Relaxed structures from a DFT study of these cases:
- Al on Ga's site with added F near the interface of amorphous SiO2 on amorphous InGaZnO4 (model 2)
- Al on Ga's site near the interface of amorphous SiO2 on amorphous InGaZnO4 (model 2)

They can include metastable forms and reference structures, such as a clean host or a free molecule. Learned potentials proposed many of the starting structures, and made any amorphous part.

A periodic cell (AlGa19In20O150Si35Zn20, charge -1, net moment 1 μB), relaxed in r2SCAN:
245
Lattice="11 0 0 0 11 0 0 0 26.7144" pbc="T T T"
O 6.981 1.438 0.136
In 8.405 5.795 0.112
O 3.506 9.042 0.146
In 10.992 9.016 0.067
Zn 9.019 1.13 0.229
O 7.243 3.948 0.524
Zn 10.709 3.496 0.623
O 6.703 6.918 0.74
O 6.801 9.497 0.912
O 9.745 10.52 0.992
Zn 5.922 0.202 1.07
Ga 2.539 10.511 1.112
Zn 2.651 7.553 1.253
O 9.716 7.766 1.263
Zn 2.334 2.542 1.745
O 3.952 6.234 1.686
O 4.224 0.023 1.808
O 9.512 2.377 1.765
O 1.427 9.165 1.811
O 1.002 4.055 2.014
O 9.066 5.302 2.097
O 1.615 0.836 2.152
In 8.49 9.199 2.273
Zn 10.69 6.538 2.368
Zn 10.551 0.719 2.45
In 7.879 3.414 2.581
In 5.709 6.657 2.599
O 3.556 3.327 2.929
O 1.478 6.826 2.938
In 2.838 5.235 3.196
O 6.584 1.952 3.322
O 7.465 7.621 3.459
Ga 4.549 10.237 3.482
O 8.928 10.791 3.544
O 6.729 5.045 3.637
Ga 1.605 8.58 3.648
O 3.509 8.737 3.709
In 0.058 3.62 3.821
Ga 8.472 5.955 3.844
O 6.354 10.162 3.759
Zn 4.805 2.379 4.009
O 0.149 1.633 4.233
Zn 1.904 0.821 4.277
Ga 7.344 0.645 4.431
O 9.116 4.043 4.396
O 4.422 6.246 4.424
O 10.054 6.717 4.409
O 3.847 0.616 4.491
O 0.897 10.01 4.622
Zn 10.088 0.088 5.144
O 1.551 4.639 5.075
Zn 6.891 8.665 5.131
Ga 5.718 5.123 5.333
Ga 3.698 7.706 5.461
O 8.621 1.316 5.644
O 4.56 3.621 5.589
O 1.766 7.779 5.553
O 5.014 9.005 5.96
Ga 2.762 3.61 6.136
In 0.229 6.328 6.114
O 6.629 6.715 6.125
O 6.176 0.934 6.229
O 8.314 9.484 6.157
O 2.351 1.792 6.28
In 9.019 3.223 6.41
O 7.03 4.207 6.415
In 4.286 0.067 6.513
Ga 1.056 9.472 6.479
O 10.968 10.978 6.934
O 3.958 6.673 7.039
O 9.543 5.281 7.109
Zn 7.869 0.341 7.279
Zn 6.147 2.658 7.27
Ga 7.733 5.79 7.314
O 2.666 9.878 7.266
Ga 0.885 1.479 7.421
O 10.874 3.008 7.417
Zn 5.554 7.742 7.489
O 10.794 8.351 7.46
Al 9.03 8.822 7.593
O 2.789 4.112 7.897
O 8.036 2.236 8.132
O 1.047 6.111 8.181
O 8.268 7.401 8.309
Ga 2.951 5.95 8.368
O 4.409 0.621 8.584
Zn 10.97 4.515 8.64
O 8.43 10.061 8.759
Zn 3.335 2.503 8.863
O 5.402 3.062 9.004
O 5.425 8.746 9.049
O 1.657 1.433 9.097
O 7.17 5.278 9.065
Ga 0.645 7.821 9.218
In 3.53 9.71 9.17
O 2.567 7.742 9.553
Ga 8.596 2.703 9.801
O 4.144 5.741 9.82
Ga 8.707 6.196 9.799
Ga 5.644 4.649 9.913
O 0.521 9.577 10.03
Zn 9.857 10.574 9.993
O 9.479 4.395 10.137
O 9.949 1.507 10.186
O 10.331 7.068 10.256
In 7.047 8.973 10.287
In 5.26 1.334 10.43
Ga 0.683 2.002 10.523
O 3.675 2.64 10.846
O 1.033 3.816 10.856
O 7.355 2.174 11.103
Ga 3.684 7.09 11.125
O 3.506 10.602 11.061
O 7.878 7.145 11.17
O 6.114 10.629 11.328
O 8.755 9.76 11.517
Ga 2.738 3.925 11.656
In 1.577 10.125 11.741
O 5.897 4.75 11.752
Zn 10.572 4.701 11.895
O 5.29 7.861 11.869
O 0.906 1.106 12.104
O 2.966 5.699 12.24
In 9.665 7.96 12.24
O 2.703 8.28 12.287
In 7.684 0.433 12.406
Zn 6.912 3.398 12.669
In 4.417 9.654 12.749
In 6.686 6.428 12.759
O 10.765 6.307 12.875
Zn 1.458 7.053 13.161
O 0.304 9.073 13.314
O 2.617 3.421 13.435
O 6.209 1.827 13.491
O 8.071 4.746 13.543
O 10.339 3.474 13.61
O 8.161 7.6 13.832
O 2.445 10.51 13.807
O 8.996 0.741 13.87
In 0.961 2.12 13.882
In 3.48 5.096 14.25
O 5.586 10.467 14.225
O 5.294 6.231 14.423
Si 1.145 9.867 14.489
Si 9.175 4.107 14.573
Si 5.626 0.989 14.759
O 0.177 0.076 15.023
O 2.176 6.509 15.085
O 4.175 1.558 15.231
Si 9.537 10.996 15.159
O 8.302 3.043 15.443
Si 8.173 8.121 15.36
O 8.97 9.51 15.358
O 4.036 8.242 15.637
O 1.645 2.482 15.737
Si 5.311 7.245 15.719
O 9.859 5.02 15.756
O 6.613 8.156 15.825
O 1.448 8.928 15.766
O 6.606 1.155 16.06
Si 3.174 2.429 16.128
Si 2.527 7.771 16.054
O 3.885 4.002 16.16
O 9.199 0.802 16.514
Si 7.991 1.869 16.499
O 8.88 7.246 16.506
O 5.108 6.232 16.973
Si 9.401 5.841 17.077
Si 4.655 4.755 17.431
O 2.547 7.507 17.637
O 3.183 1.962 17.666
O 5.917 3.896 17.875
O 8.234 5.082 17.908
O 7.978 2.435 18.014
O 10.561 6.165 18.163
O 0.761 0.783 18.399
Si 7.403 3.846 18.522
O 3.635 4.84 18.656
Si 2.031 1.776 18.775
Si 2.574 7.917 19.199
O 9.879 9.773 19.25
O 1.404 3.187 19.256
O 2.993 9.455 19.454
Si 10.864 0.054 19.552
Si 10.856 6.545 19.717
O 1.127 7.534 19.786
O 2.902 1.084 19.959
O 3.643 7.045 20.024
O 7.375 3.884 20.134
Si 3.798 5.453 20.155
O 9.929 1.138 20.337
O 9.686 7.425 20.435
O 0.13 5.145 20.508
Si 2.566 10.61 20.521
Si 9.295 8.992 20.598
O 0.968 10.516 20.624
Si 1.262 3.985 20.659
O 5.259 5.244 20.734
O 2.657 4.733 21.035
O 7.702 9.056 20.955
Si 6.493 4.447 21.377
Si 9.395 0.596 21.78
O 0.99 2.854 21.78
O 9.827 9.985 21.824
O 7.772 0.545 21.871
O 3.204 10.488 21.969
O 5.864 3.235 22.237
Si 7.245 10.02 22.214
O 7.336 5.465 22.27
O 5.655 9.875 22.312
O 10.034 1.522 22.931
Si 4.405 10.606 23.022
Si 0.462 2.261 23.183
O 4.884 1.099 23.388
O 9.623 5.002 23.403
O 8.793 7.416 23.36
Si 8.258 5.885 23.532
Si 5.311 2.631 23.614
O 7.857 9.754 23.698
O 1.379 1.208 24.021
O 3.954 3.364 24.174
O 0.472 3.483 24.219
O 0.943 6.005 24.281
Si 8.867 8.674 24.384
O 3.878 9.905 24.364
Si 10.777 4.896 24.506
O 6.47 2.829 24.739
O 3.22 7.345 24.801
O 10.313 9.158 24.832
O 7.564 5.645 24.938
Si 2.06 6.372 25.396
Si 3.994 8.659 25.379
O 5.579 8.338 25.455
Si 1.207 1.258 25.654
Si 3.463 3.516 25.712
O 8.147 8.209 25.784
O 2.759 4.956 25.906
O 10.232 4.901 26.05
O 10.783 1.821 26.18
O 2.38 2.357 26.235
O 1.54 10.801 26.258
Si 6.376 2.904 26.366
O 1.304 7.145 26.593
Si 6.732 8.269 26.557
O 4.767 3.169 26.652

A periodic cell (AlGa19In20O150Si35Zn20), relaxed in r2SCAN:
245
Lattice="11 0 0 0 11 0 0 0 26.7144" pbc="T T T"
In 8.388 5.767 0.09
In 10.991 9.028 0.076
Zn 9.02 1.148 0.237
O 6.979 1.435 0.156
O 3.518 9.05 0.158
O 7.243 3.936 0.536
Zn 10.717 3.507 0.62
O 6.705 6.899 0.748
O 6.799 9.475 0.915
Zn 5.896 0.164 1.003
O 9.742 10.54 1.003
Ga 2.542 10.517 1.117
Zn 2.657 7.561 1.25
O 9.73 7.804 1.304
Zn 2.344 2.55 1.728
O 3.954 6.24 1.695
O 4.227 0.035 1.811
O 9.529 2.397 1.788
O 1.436 9.173 1.823
O 1.009 4.072 2.017
O 9.069 5.317 2.093
O 1.623 0.846 2.165
In 8.487 9.22 2.278
Zn 10.702 6.546 2.355
Zn 10.561 0.724 2.451
In 7.885 3.424 2.589
In 5.715 6.658 2.601
O 3.527 3.324 2.964
O 1.481 6.831 2.95
In 2.834 5.242 3.195
O 6.593 1.988 3.368
O 7.462 7.632 3.464
Ga 4.558 10.251 3.481
O 6.741 5.057 3.643
Ga 1.612 8.588 3.649
O 8.93 10.804 3.555
O 3.517 8.75 3.721
In 0.054 3.613 3.801
Ga 8.48 5.973 3.833
O 6.36 10.175 3.768
Zn 4.807 2.39 4.021
O 0.157 1.639 4.247
Zn 1.914 0.831 4.274
Ga 7.35 0.657 4.439
O 9.132 4.053 4.4
O 4.426 6.252 4.423
O 10.059 6.722 4.418
O 3.855 0.622 4.5
O 0.906 10.015 4.628
Zn 10.094 0.095 5.147
O 1.534 4.641 5.078
Zn 6.894 8.677 5.133
Ga 5.722 5.131 5.334
Ga 3.703 7.714 5.46
O 4.556 3.638 5.597
O 1.768 7.78 5.56
O 8.628 1.322 5.657
O 5.02 9.01 5.968
Ga 2.756 3.622 6.136
In 0.228 6.336 6.117
O 6.63 6.718 6.126
O 6.18 0.94 6.241
O 8.316 9.492 6.162
O 2.356 1.803 6.284
In 9.025 3.229 6.412
O 7.038 4.211 6.408
In 4.295 0.068 6.518
Ga 1.062 9.478 6.48
O 10.974 10.982 6.935
O 3.959 6.677 7.034
O 9.549 5.286 7.102
Zn 7.875 0.348 7.288
Zn 6.156 2.667 7.267
Ga 7.74 5.795 7.308
O 2.672 9.883 7.268
Ga 0.887 1.485 7.418
O 10.878 3.014 7.418
Zn 5.558 7.74 7.489
O 10.795 8.356 7.457
Al 9.03 8.828 7.598
O 2.782 4.123 7.898
O 8.037 2.244 8.135
O 1.043 6.114 8.172
O 8.272 7.401 8.303
Ga 2.949 5.963 8.365
O 4.414 0.621 8.586
Zn 10.983 4.511 8.653
O 8.421 10.061 8.764
Zn 3.331 2.512 8.859
O 5.397 3.072 8.993
O 5.424 8.742 9.047
O 1.662 1.436 9.091
O 7.171 5.278 9.053
Ga 0.638 7.826 9.215
In 3.535 9.711 9.171
O 2.558 7.746 9.542
Ga 8.596 2.7 9.807
O 4.147 5.754 9.811
Ga 8.705 6.194 9.795
Ga 5.645 4.657 9.904
O 0.5 9.577 10.031
Zn 9.834 10.577 10.015
O 9.478 4.393 10.133
O 9.954 1.508 10.175
O 10.327 7.065 10.247
In 7.032 8.968 10.299
In 5.272 1.353 10.419
Ga 0.687 1.998 10.519
O 3.68 2.642 10.839
O 1.034 3.816 10.837
O 7.348 2.165 11.098
Ga 3.685 7.084 11.128
O 3.49 10.588 11.058
O 7.871 7.141 11.162
O 6.095 10.637 11.304
O 8.727 9.753 11.523
Ga 2.735 3.917 11.655
O 5.906 4.75 11.736
In 1.564 10.118 11.735
Zn 10.571 4.691 11.897
O 5.291 7.871 11.862
O 0.912 1.105 12.098
O 2.975 5.687 12.238
In 9.656 7.955 12.24
O 2.696 8.266 12.277
In 7.633 0.413 12.437
Zn 6.92 3.401 12.665
In 6.683 6.424 12.758
In 4.39 9.646 12.758
O 10.765 6.305 12.86
Zn 1.459 7.04 13.165
O 0.297 9.072 13.293
O 2.604 3.412 13.427
O 6.184 1.845 13.482
O 8.078 4.748 13.524
O 10.34 3.476 13.6
O 8.995 0.738 13.845
O 8.158 7.593 13.821
O 2.444 10.49 13.796
In 0.948 2.112 13.884
O 5.609 10.48 14.184
In 3.469 5.077 14.259
O 5.283 6.218 14.405
Si 1.137 9.857 14.478
Si 9.174 4.109 14.567
Si 5.616 0.996 14.752
O 0.172 0.072 15
O 2.169 6.498 15.077
Si 9.53 10.994 15.142
O 4.158 1.534 15.23
O 8.961 9.508 15.332
O 8.297 3.04 15.421
Si 8.166 8.116 15.351
O 4.026 8.235 15.606
O 1.638 2.474 15.732
O 9.852 5.022 15.749
Si 5.3 7.235 15.702
O 1.433 8.912 15.748
O 6.601 8.148 15.8
O 6.603 1.157 16.044
Si 2.52 7.764 16.046
Si 3.165 2.412 16.134
O 3.88 3.984 16.153
O 9.195 0.802 16.492
Si 7.989 1.871 16.487
O 8.873 7.246 16.497
O 5.092 6.222 16.952
Si 9.394 5.842 17.075
Si 4.649 4.745 17.426
O 2.551 7.514 17.627
O 3.172 1.949 17.669
O 5.914 3.89 17.864
O 8.225 5.082 17.898
O 7.979 2.436 17.999
O 10.551 6.167 18.161
O 0.753 0.776 18.41
Si 7.399 3.842 18.517
O 3.629 4.833 18.649
Si 2.024 1.767 18.787
Si 2.574 7.915 19.195
O 1.4 3.18 19.262
O 9.872 9.77 19.264
O 2.99 9.452 19.456
Si 10.859 0.048 19.568
Si 10.853 6.542 19.717
O 1.127 7.528 19.776
O 2.898 1.077 19.968
O 3.645 7.04 20.012
O 7.37 3.874 20.127
Si 3.795 5.448 20.149
O 9.928 1.132 20.357
O 9.687 7.42 20.444
O 0.126 5.141 20.506
Si 2.564 10.602 20.529
Si 9.293 8.986 20.612
O 0.966 10.508 20.636
Si 1.26 3.985 20.661
O 5.257 5.236 20.725
O 2.655 4.733 21.033
O 7.702 9.048 20.974
Si 6.493 4.445 21.37
Si 9.398 0.588 21.8
O 0.99 2.86 21.791
O 9.827 9.976 21.843
O 7.776 0.538 21.901
O 3.201 10.477 21.979
O 5.869 3.243 22.249
Si 7.246 10.012 22.232
O 7.343 5.469 22.253
O 5.655 9.874 22.328
O 10.042 1.516 22.95
Si 4.403 10.607 23.027
Si 0.466 2.263 23.19
O 4.873 1.104 23.39
O 9.619 4.985 23.407
O 8.809 7.402 23.372
Si 8.257 5.875 23.522
Si 5.308 2.632 23.617
O 7.848 9.733 23.721
O 1.386 1.214 24.036
O 3.955 3.369 24.187
O 0.476 3.482 24.235
O 0.936 6.009 24.293
Si 8.87 8.661 24.393
O 3.886 9.914 24.381
Si 10.775 4.894 24.507
O 6.463 2.817 24.753
O 3.211 7.352 24.816
O 10.309 9.161 24.849
O 7.547 5.628 24.923
Si 2.052 6.377 25.406
Si 3.997 8.661 25.385
O 5.579 8.323 25.463
Si 1.207 1.265 25.664
Si 3.463 3.524 25.72
O 8.157 8.174 25.798
O 2.754 4.96 25.922
O 10.226 4.905 26.055
O 10.785 1.828 26.2
O 2.38 2.364 26.257
O 1.535 10.807 26.273
Si 6.368 2.897 26.375
O 1.298 7.146 26.611
Si 6.736 8.246 26.558
O 4.763 3.173 26.67

A periodic cell (AlGa19In20O150Si35Zn20), relaxed in HSE06:
245
Lattice="11 0 0 0 11 0 0 0 26.7144" pbc="T T T"
In 8.336 5.677 0.05
O 6.945 1.391 0.129
In -0.001 9.038 0.084
O 3.53 9.068 0.129
Zn 9.008 1.136 0.207
O 7.221 3.884 0.529
Zn 10.698 3.504 0.623
O 6.721 6.862 0.738
Zn 5.875 0.088 0.946
O 6.822 9.43 0.917
O 9.749 10.55 0.992
Ga 2.546 10.537 1.112
Zn 2.683 7.58 1.236
O 9.786 7.856 1.354
O 9.488 2.383 1.745
Zn 2.328 2.587 1.734
O 3.984 6.274 1.719
O 4.234 0.016 1.814
O 1.466 9.184 1.816
O 0.97 4.082 2.031
O 9.049 5.321 2.054
O 1.639 0.867 2.158
Zn 10.729 6.527 2.329
In 8.516 9.229 2.277
Zn 10.56 0.754 2.429
In 7.897 3.42 2.595
In 5.747 6.662 2.603
O 1.507 6.843 2.948
O 3.508 3.358 2.977
In 2.869 5.282 3.214
O 6.6 2.021 3.401
O 7.476 7.64 3.459
Ga 4.559 10.27 3.497
O 8.926 10.808 3.549
O 6.759 5.072 3.646
Ga 1.629 8.6 3.644
O 3.523 8.772 3.746
In 0.089 3.638 3.845
Ga 8.497 5.978 3.798
O 6.355 10.19 3.789
Zn 4.798 2.413 4.025
O 0.157 1.657 4.22
Zn 1.913 0.836 4.274
Ga 7.356 0.665 4.43
O 9.148 4.043 4.373
O 4.446 6.277 4.431
O 10.083 6.684 4.395
O 3.86 0.635 4.52
O 0.916 10.02 4.624
Zn 10.102 0.115 5.137
O 1.548 4.668 5.089
Zn 6.902 8.686 5.138
Ga 5.74 5.149 5.335
Ga 3.709 7.733 5.468
O 4.562 3.675 5.593
O 1.77 7.799 5.56
O 8.622 1.325 5.652
O 5.028 9.02 5.982
Ga 2.771 3.65 6.146
In 0.238 6.366 6.107
O 6.628 6.72 6.142
O 8.327 9.494 6.17
O 6.179 0.949 6.269
O 2.345 1.845 6.275
In 9.011 3.232 6.387
O 7.052 4.22 6.409
In 4.314 0.066 6.533
Ga 1.077 9.5 6.48
O 10.998 0.005 6.919
O 3.941 6.707 7.045
O 9.554 5.3 7.065
Zn 7.88 0.35 7.284
Zn 6.174 2.679 7.284
Ga 7.751 5.803 7.307
O 2.687 9.897 7.278
Ga 0.887 1.518 7.411
O 10.856 3.027 7.385
Zn 5.55 7.745 7.5
O 10.808 8.383 7.461
Al 9.04 8.835 7.602
O 2.797 4.15 7.903
O 8.051 2.256 8.137
O 1.032 6.13 8.162
O 8.294 7.401 8.292
Ga 2.939 5.987 8.376
O 4.405 0.631 8.6
Zn 10.919 4.548 8.589
O 8.426 10.059 8.768
Zn 3.322 2.539 8.882
O 5.405 3.09 9.007
O 1.643 1.488 9.089
O 7.165 5.309 9.051
O 5.433 8.758 9.057
Ga 0.63 7.842 9.222
In 3.546 9.711 9.18
O 2.546 7.751 9.548
Ga 8.604 2.706 9.81
O 4.147 5.775 9.817
Ga 8.692 6.221 9.803
Ga 5.645 4.682 9.907
O 0.495 9.587 10.049
Zn 9.829 10.583 10.028
O 9.477 4.409 10.115
O 9.954 1.517 10.193
O 10.309 7.093 10.248
In 7.035 9.001 10.298
In 5.286 1.375 10.404
Ga 0.683 2 10.541
O 3.704 2.653 10.856
O 1.038 3.795 10.911
O 7.356 2.176 11.102
Ga 3.669 7.079 11.148
O 3.472 10.557 11.064
O 7.851 7.17 11.162
O 6.096 10.666 11.283
O 8.712 9.762 11.53
Ga 2.74 3.899 11.694
O 5.932 4.772 11.733
In 1.555 10.109 11.748
Zn 10.567 4.69 11.908
O 5.263 7.874 11.888
O 0.919 1.099 12.116
In 9.636 7.965 12.245
O 2.985 5.672 12.257
O 2.673 8.254 12.284
In 7.618 0.423 12.437
Zn 6.916 3.409 12.673
O 10.744 6.32 12.843
In 6.668 6.442 12.76
In 4.364 9.64 12.761
Zn 1.435 7.042 13.186
O 0.286 9.066 13.3
O 6.189 1.843 13.488
O 2.62 3.413 13.465
O 10.335 3.46 13.615
O 8.073 4.733 13.559
O 8.14 7.591 13.825
O 2.43 10.473 13.801
O 8.951 0.68 13.874
In 0.954 2.121 13.89
O 5.581 10.484 14.164
In 3.465 5.088 14.278
O 5.278 6.217 14.415
Si 1.122 9.85 14.484
Si 9.171 4.085 14.586
Si 5.611 0.99 14.747
O 0.155 0.059 15.004
O 2.166 6.502 15.081
O 4.164 1.541 15.234
Si 9.517 10.956 15.162
O 8.313 3.007 15.444
Si 8.156 8.091 15.362
O 8.985 9.46 15.367
O 4.022 8.228 15.615
O 1.642 2.448 15.736
Si 5.295 7.231 15.712
O 9.862 4.992 15.763
O 6.592 8.148 15.806
O 1.429 8.907 15.751
O 6.598 1.131 16.038
Si 2.517 7.765 16.05
Si 3.167 2.409 16.136
O 3.869 3.986 16.163
O 9.177 0.759 16.511
Si 7.981 1.835 16.494
O 8.831 7.19 16.497
O 5.087 6.217 16.956
Si 9.396 5.81 17.084
Si 4.653 4.739 17.428
O 2.548 7.504 17.626
O 3.18 1.946 17.67
O 5.926 3.889 17.838
O 8.257 5.031 17.923
O 7.954 2.393 18.007
O 10.552 6.171 18.156
O 0.769 0.777 18.415
Si 7.396 3.809 18.515
O 3.654 4.824 18.664
Si 2.04 1.761 18.79
Si 2.58 7.908 19.19
O 1.422 3.173 19.271
O 9.89 9.771 19.257
O 2.995 9.444 19.439
Si 10.876 0.045 19.567
Si 10.861 6.54 19.709
O 1.138 7.517 19.771
O 2.917 1.064 19.963
O 3.654 7.04 20.006
O 7.342 3.844 20.12
Si 3.804 5.452 20.156
O 9.944 1.127 20.351
O 9.705 7.425 20.436
O 0.134 5.137 20.491
Si 2.578 10.589 20.516
Si 9.312 8.988 20.6
O 0.982 10.503 20.63
Si 1.27 3.988 20.659
O 5.258 5.247 20.748
O 2.657 4.744 21.034
O 7.723 9.049 20.961
Si 6.493 4.439 21.366
Si 9.415 0.585 21.791
O 0.997 2.872 21.794
O 9.842 9.976 21.83
O 7.797 0.531 21.901
O 3.224 10.445 21.958
O 7.37 5.458 22.221
Si 7.275 10.004 22.225
O 5.871 3.246 22.252
O 5.685 9.873 22.313
O 10.054 1.516 22.937
Si 4.425 10.594 23.002
Si 0.47 2.269 23.186
O 4.867 1.099 23.356
O 9.628 4.984 23.403
O 8.817 7.388 23.368
Si 8.264 5.865 23.5
Si 5.301 2.621 23.605
O 7.871 9.717 23.712
O 1.388 1.223 24.032
O 3.95 3.355 24.174
O 0.474 3.483 24.233
O 0.94 6.005 24.299
Si 8.883 8.64 24.392
O 3.927 9.9 24.358
Si 10.777 4.895 24.506
O 6.447 2.789 24.746
O 3.22 7.354 24.799
O 7.529 5.604 24.882
O 10.315 9.138 24.862
Si 2.066 6.38 25.396
Si 4.014 8.655 25.369
O 5.591 8.302 25.474
Si 1.206 1.279 25.658
Si 3.461 3.524 25.703
O 8.17 8.141 25.79
O 2.78 4.97 25.904
O 10.211 4.903 26.044
O 10.784 1.832 26.187
O 2.366 2.386 26.248
O 1.545 10.828 26.27
Si 6.344 2.852 26.365
O 1.323 7.149 26.603
Si 6.756 8.21 26.554
O 4.748 3.154 26.656

A periodic cell (AlGa19In20O150Si35Zn20, charge -1, net moment 1 μB), relaxed in HSE06:
245
Lattice="11 0 0 0 11 0 0 0 26.7144" pbc="T T T"
O 6.941 1.387 0.107
In 8.342 5.689 0.065
In 10.995 9.027 0.078
O 3.518 9.059 0.118
Zn 9.004 1.122 0.199
O 7.219 3.886 0.513
Zn 10.69 3.493 0.625
O 6.713 6.871 0.727
O 6.822 9.441 0.911
Zn 5.886 0.107 0.981
O 9.747 10.535 0.981
Ga 2.539 10.532 1.107
Zn 2.672 7.572 1.24
O 9.769 7.828 1.322
O 9.47 2.368 1.723
O 3.978 6.269 1.712
O 4.226 0.007 1.807
Zn 2.315 2.583 1.752
O 1.455 9.178 1.805
O 0.96 4.066 2.023
O 1.627 0.859 2.143
O 9.039 5.31 2.053
Zn 10.713 6.525 2.345
In 8.516 9.213 2.276
Zn 10.546 0.751 2.43
In 7.89 3.413 2.59
In 5.737 6.667 2.604
O 3.532 3.364 2.946
O 1.502 6.841 2.937
In 2.87 5.279 3.219
O 6.592 1.998 3.37
O 7.473 7.635 3.453
Ga 4.551 10.262 3.495
O 8.923 10.801 3.54
O 6.744 5.065 3.64
Ga 1.621 8.595 3.643
O 3.515 8.765 3.733
Ga 8.485 5.965 3.806
O 6.35 10.182 3.777
In 0.09 3.647 3.861
Zn 4.796 2.408 4.015
O 0.15 1.655 4.208
Zn 1.903 0.829 4.273
Ga 7.348 0.659 4.425
O 9.131 4.041 4.368
O 4.441 6.275 4.434
O 10.074 6.686 4.386
O 3.851 0.634 4.507
O 0.906 10.019 4.619
Zn 10.097 0.114 5.134
O 1.566 4.669 5.086
Zn 6.896 8.679 5.135
Ga 5.736 5.144 5.334
Ga 3.703 7.73 5.47
O 8.616 1.323 5.643
O 4.566 3.661 5.59
O 1.768 7.802 5.555
O 5.019 9.021 5.976
Ga 2.777 3.641 6.148
In 0.239 6.357 6.101
O 6.626 6.721 6.142
O 8.321 9.491 6.168
O 6.173 0.945 6.257
O 2.346 1.834 6.279
In 9.007 3.231 6.386
O 7.045 4.219 6.416
In 4.299 0.074 6.527
Ga 1.07 9.496 6.479
O 10.991 0.004 6.919
O 9.547 5.298 7.075
O 3.939 6.708 7.052
Zn 7.872 0.347 7.277
Zn 6.164 2.675 7.284
Ga 7.744 5.802 7.313
O 2.678 9.897 7.278
Ga 0.886 1.513 7.414
O 10.854 3.023 7.387
Zn 5.546 7.751 7.5
O 10.806 8.381 7.467
Al 9.04 8.832 7.598
O 2.802 4.14 7.906
O 8.049 2.251 8.135
O 1.036 6.131 8.176
O 8.288 7.406 8.302
Ga 2.941 5.975 8.38
O 4.401 0.632 8.599
Zn 10.914 4.551 8.582
O 8.433 10.062 8.765
Zn 3.326 2.53 8.884
O 5.412 3.081 9.018
O 1.639 1.483 9.096
O 7.163 5.311 9.062
O 5.433 8.76 9.063
Ga 0.636 7.838 9.225
In 3.542 9.712 9.177
O 2.555 7.751 9.563
Ga 8.604 2.71 9.805
O 4.142 5.763 9.828
Ga 8.694 6.221 9.806
Ga 5.643 4.675 9.915
Zn 9.851 10.582 10.009
O 9.476 4.411 10.124
O 0.512 9.586 10.053
O 9.949 1.516 10.204
O 10.313 7.095 10.259
In 7.051 9.004 10.284
In 5.276 1.357 10.413
Ga 0.68 2.004 10.544
O 3.7 2.652 10.864
O 1.037 3.794 10.928
O 7.365 2.18 11.109
Ga 3.666 7.087 11.144
O 3.485 10.573 11.066
O 7.857 7.172 11.171
O 6.109 10.655 11.309
O 8.736 9.768 11.526
Ga 2.743 3.908 11.692
O 5.924 4.769 11.748
In 1.567 10.115 11.754
Zn 10.565 4.701 11.905
O 5.262 7.863 11.897
O 0.913 1.1 12.121
In 9.644 7.968 12.243
O 2.975 5.684 12.26
O 2.682 8.269 12.297
In 7.664 0.44 12.409
Zn 6.909 3.405 12.676
In 4.394 9.649 12.745
In 6.669 6.445 12.76
O 10.743 6.321 12.86
Zn 1.435 7.054 13.181
O 0.291 9.067 13.32
O 6.208 1.827 13.497
O 2.632 3.421 13.471
O 10.334 3.455 13.624
O 8.066 4.728 13.579
O 8.142 7.594 13.835
O 2.427 10.495 13.812
O 8.944 0.678 13.9
In 0.966 2.128 13.886
O 5.556 10.472 14.204
In 3.473 5.105 14.269
O 5.286 6.226 14.433
Si 1.128 9.86 14.494
Si 9.172 4.079 14.593
Si 5.617 0.983 14.753
O 0.155 0.06 15.027
O 2.171 6.51 15.088
O 4.177 1.563 15.235
Si 9.521 10.954 15.179
Si 8.161 8.091 15.37
O 8.993 9.457 15.392
O 8.319 3.006 15.465
O 4.03 8.233 15.646
O 1.646 2.455 15.74
Si 5.303 7.238 15.727
O 9.868 4.986 15.771
O 6.601 8.152 15.829
O 1.443 8.921 15.767
O 6.596 1.129 16.054
Si 3.172 2.423 16.131
Si 2.521 7.769 16.056
O 3.87 4 16.169
O 9.177 0.752 16.533
Si 7.981 1.829 16.505
O 8.835 7.185 16.507
O 5.102 6.224 16.976
Si 9.4 5.806 17.085
Si 4.657 4.746 17.431
O 2.539 7.494 17.634
O 3.186 1.955 17.667
O 5.926 3.89 17.847
O 8.263 5.028 17.931
O 7.95 2.389 18.02
O 10.557 6.167 18.159
O 0.771 0.78 18.406
Si 7.397 3.808 18.518
O 3.657 4.827 18.669
Si 2.042 1.766 18.779
Si 2.576 7.907 19.192
O 9.893 9.769 19.245
O 1.422 3.176 19.264
O 2.992 9.444 19.434
Si 10.875 0.047 19.553
Si 10.861 6.539 19.71
O 1.134 7.52 19.782
O 2.916 1.066 19.954
O 3.648 7.043 20.016
O 7.343 3.849 20.125
Si 3.803 5.454 20.16
O 9.94 1.128 20.334
O 9.7 7.425 20.43
O 0.135 5.137 20.493
Si 2.576 10.592 20.508
Si 9.31 8.989 20.588
O 0.98 10.507 20.62
Si 1.27 3.985 20.657
O 5.257 5.253 20.753
O 7.72 9.053 20.945
O 2.657 4.741 21.034
Si 6.49 4.439 21.369
Si 9.409 0.588 21.775
O 0.994 2.863 21.781
O 9.839 9.98 21.814
O 7.79 0.533 21.876
O 3.224 10.447 21.947
O 5.862 3.239 22.239
O 7.364 5.454 22.23
Si 7.271 10.007 22.211
O 5.682 9.87 22.301
O 10.044 1.52 22.92
Si 4.423 10.589 22.996
Si 0.464 2.265 23.178
O 4.868 1.093 23.346
O 9.63 4.997 23.394
O 8.802 7.398 23.354
Si 8.264 5.87 23.504
Si 5.297 2.618 23.599
O 7.876 9.73 23.694
O 1.378 1.214 24.017
O 3.945 3.35 24.16
O 0.469 3.484 24.214
O 0.944 6 24.286
O 3.917 9.892 24.344
Si 8.878 8.647 24.384
Si 10.777 4.895 24.502
O 6.449 2.792 24.73
O 3.225 7.347 24.783
O 10.315 9.134 24.847
O 7.54 5.612 24.889
Si 2.069 6.377 25.386
Si 4.009 8.651 25.364
O 5.588 8.312 25.462
Si 1.202 1.272 25.647
Si 3.457 3.515 25.693
O 8.159 8.16 25.776
O 2.782 4.965 25.888
O 10.211 4.897 26.035
O 10.778 1.826 26.164
O 2.363 2.379 26.224
O 1.546 10.822 26.254
Si 6.346 2.852 26.353
O 4.748 3.147 26.636
O 1.325 7.148 26.586
Si 6.75 8.221 26.551
